Relaxed structures: Fm-3m NdTe(100) on Fm-3m TaN(100)

5 cells of NdTe(100) on 10 of TaN(100), with [031] along [01-2]; the film is strained by −2.1% and −2.1% in the plane and +0.6% along its normal. The learned potential PET-MAD placed the film on the substrate, for up to three pairs of terminations. DFT then relaxed up to 6 Å on each side of the interface, with the rest of the substrate held and the rest of the film rigid, and the same atoms of each slab alone.

The interface (60 N, 20 Nd, 60 Ta and 20 Te atoms), relaxed in r2SCAN+rVV10:
160
Lattice="3.1032 9.3095 0 -9.3095 3.1032 0 0 0 38.4" pbc="T T F"
N -6.484 3.003 6.938
N -3.381 3.003 6.938
N -0.277 3.003 6.938
N -6.484 6.106 6.938
N -3.381 6.106 6.938
N -0.277 6.106 6.938
N -6.484 9.209 6.938
N -3.381 9.209 6.938
N -0.277 9.209 6.938
N 2.826 9.209 6.938
Ta -1.831 1.448 7.299
Ta -8.037 4.551 7.299
Ta -4.934 4.551 7.299
Ta -1.831 4.551 7.299
Ta 1.272 4.551 7.299
Ta -4.934 7.654 7.299
Ta -1.831 7.654 7.299
Ta 1.272 7.654 7.299
Ta -4.934 10.757 7.299
Ta -1.831 10.757 7.299
Ta -6.444 3.025 9.225
Ta -3.341 3.025 9.225
Ta -0.238 3.025 9.225
Ta -6.444 6.128 9.225
Ta -3.341 6.128 9.225
Ta -0.238 6.128 9.225
Ta -6.444 9.231 9.225
Ta -3.341 9.231 9.225
Ta -0.238 9.231 9.225
Ta 2.865 9.231 9.225
N -1.789 1.476 9.476
N -7.995 4.58 9.476
N -4.892 4.58 9.476
N -1.789 4.58 9.476
N 1.314 4.58 9.476
N -4.892 7.683 9.476
N -1.789 7.683 9.476
N 1.314 7.683 9.476
N -4.892 10.786 9.476
N -1.789 10.786 9.476
N -6.507 3.011 11.479
N -3.404 3.011 11.479
N -0.301 3.011 11.479
N -6.507 6.114 11.479
N -3.404 6.114 11.479
N -0.301 6.114 11.479
N -6.507 9.217 11.479
N -3.404 9.217 11.479
N -0.301 9.217 11.479
N 2.802 9.217 11.479
Ta -1.844 1.462 11.691
Ta -8.05 4.565 11.691
Ta -4.947 4.565 11.691
Ta -1.844 4.565 11.691
Ta 1.259 4.565 11.691
Ta -4.947 7.668 11.691
Ta -1.844 7.668 11.691
Ta 1.259 7.668 11.691
Ta -4.947 10.771 11.691
Ta -1.844 10.771 11.691
Ta -3.394 3.002 13.709
Ta -6.269 3.092 13.675
Ta -0.057 3.054 13.695
Ta -6.532 6.092 13.693
Ta -0.353 6.128 13.699
Ta -3.157 6.168 13.68
Ta -3.437 9.246 13.681
Ta 2.786 9.213 13.691
Ta -6.269 9.321 13.682
Ta -0.108 9.311 13.683
N 1.394 4.738 13.839
N -1.703 1.587 13.947
N -7.969 4.451 13.934
N -1.756 4.455 13.922
N -4.793 4.707 13.936
N -4.879 7.59 13.889
N 1.295 7.594 13.897
N -1.739 7.833 13.921
N -1.785 10.713 13.941
N -4.801 10.95 13.927
N -0.174 2.976 15.909
N -6.312 3.07 15.94
N -6.405 6.092 15.905
N -0.327 6.101 15.884
N -3.256 6.207 15.909
N -3.38 9.21 15.9
N 2.881 9.174 15.912
N -6.393 9.349 15.88
N -0.251 9.312 15.92
N -3.387 2.913 15.97
Ta 1.357 4.627 16.006
Ta -7.969 4.48 16.137
Ta -1.858 4.519 16.122
Ta -4.887 7.663 16.095
Ta 1.266 7.71 16.093
Ta -1.746 1.447 16.182
Ta -4.787 4.629 16.157
Ta -1.765 7.776 16.165
Ta -1.881 10.719 16.235
Ta -4.783 10.85 16.156
Ta -0.297 3.287 18.033
Ta -6.609 6.132 18.025
Ta 0.038 6.284 18.009
Ta -6.343 9.041 17.987
Ta -6.518 3.133 18.129
Ta -3.199 3.178 18.138
Ta -3.351 6.038 18.148
Ta -3.308 9.109 18.115
Ta -0.01 9.213 18.117
Ta 2.921 9.344 18.159
N 1.331 4.621 18.302
N -1.676 4.797 18.431
N -4.889 7.556 18.399
N -1.67 7.65 18.397
N 1.569 7.671 18.41
N -4.888 10.731 18.382
N -1.741 10.802 18.37
N -1.694 1.595 18.486
N -4.957 4.621 18.458
N -8.094 4.713 18.453
Nd -1.407 6.379 20.726
Nd -6.167 10.492 20.715
Nd -0.413 1.911 20.825
Nd -5.239 5.924 20.81
Nd -1.738 10.835 20.769
Te -3.668 8.551 21.35
Te -7.132 3.422 21.4
Te -2.935 3.794 21.397
Te 1.359 4.654 21.388
Te 0.525 8.896 21.371
Te -0.498 2.118 24.421
Nd 1.359 4.614 24.448
Te -5.454 5.86 24.415
Te -1.137 6.473 24.421
Te -6.09 10.212 24.42
Nd -7.317 3.375 24.528
Nd -2.979 3.982 24.525
Nd -3.607 8.351 24.512
Nd 0.728 8.952 24.514
Te -1.742 10.82 24.496
Te -7.333 3.378 27.59
Te -2.988 3.999 27.59
Te 1.356 4.619 27.59
Te -3.609 8.343 27.59
Te 0.736 8.964 27.59
Nd -0.506 2.136 27.82
Nd -5.471 5.859 27.82
Nd -1.127 6.48 27.82
Nd -6.092 10.204 27.82
Nd -1.748 10.824 27.82
Nd -7.334 3.382 30.697
Nd -2.99 4.003 30.697
Nd 1.355 4.623 30.697
Nd -3.61 8.347 30.697
Nd 0.734 8.968 30.697
Te -0.508 2.14 31.216
Te -5.473 5.864 31.216
Te -1.128 6.484 31.216
Te -6.093 10.208 31.216
Te -1.749 10.829 31.216

The strained slab of Fm-3m NdTe(100) alone (20 Nd and 20 Te atoms), relaxed in r2SCAN+rVV10:
40
Lattice="3.1032 9.3095 0 -9.3095 3.1032 0 0 0 24" pbc="T T F"
Te -7.358 3.343 6.784
Te -3.013 3.963 6.784
Te 1.331 4.584 6.784
Te -3.634 8.308 6.784
Te 0.711 8.929 6.784
Nd -0.531 2.102 7.473
Nd -5.496 5.825 7.473
Nd -1.151 6.446 7.473
Nd -6.117 10.17 7.473
Nd -1.772 10.79 7.473
Nd -7.358 3.342 10.004
Nd -3.014 3.962 10.004
Nd 1.331 4.583 10.004
Nd -3.634 8.307 10.005
Nd 0.71 8.927 10.004
Te -0.531 2.1 10.578
Te -5.496 5.824 10.578
Te -1.152 6.445 10.578
Te -6.117 10.169 10.578
Te -1.772 10.789 10.578
Te -7.359 3.34 13.528
Te -3.015 3.961 13.528
Te 1.329 4.581 13.528
Te -3.636 8.305 13.528
Te 0.709 8.926 13.528
Nd -0.533 2.097 13.758
Nd -5.498 5.821 13.758
Nd -1.154 6.442 13.758
Nd -6.119 10.166 13.758
Nd -1.774 10.786 13.758
Nd -7.361 3.344 16.635
Nd -3.016 3.964 16.635
Nd 1.328 4.585 16.635
Nd -3.637 8.309 16.635
Nd 0.707 8.929 16.635
Te -0.534 2.102 17.155
Te -5.499 5.826 17.155
Te -1.155 6.446 17.155
Te -6.12 10.17 17.155
Te -1.776 10.791 17.155
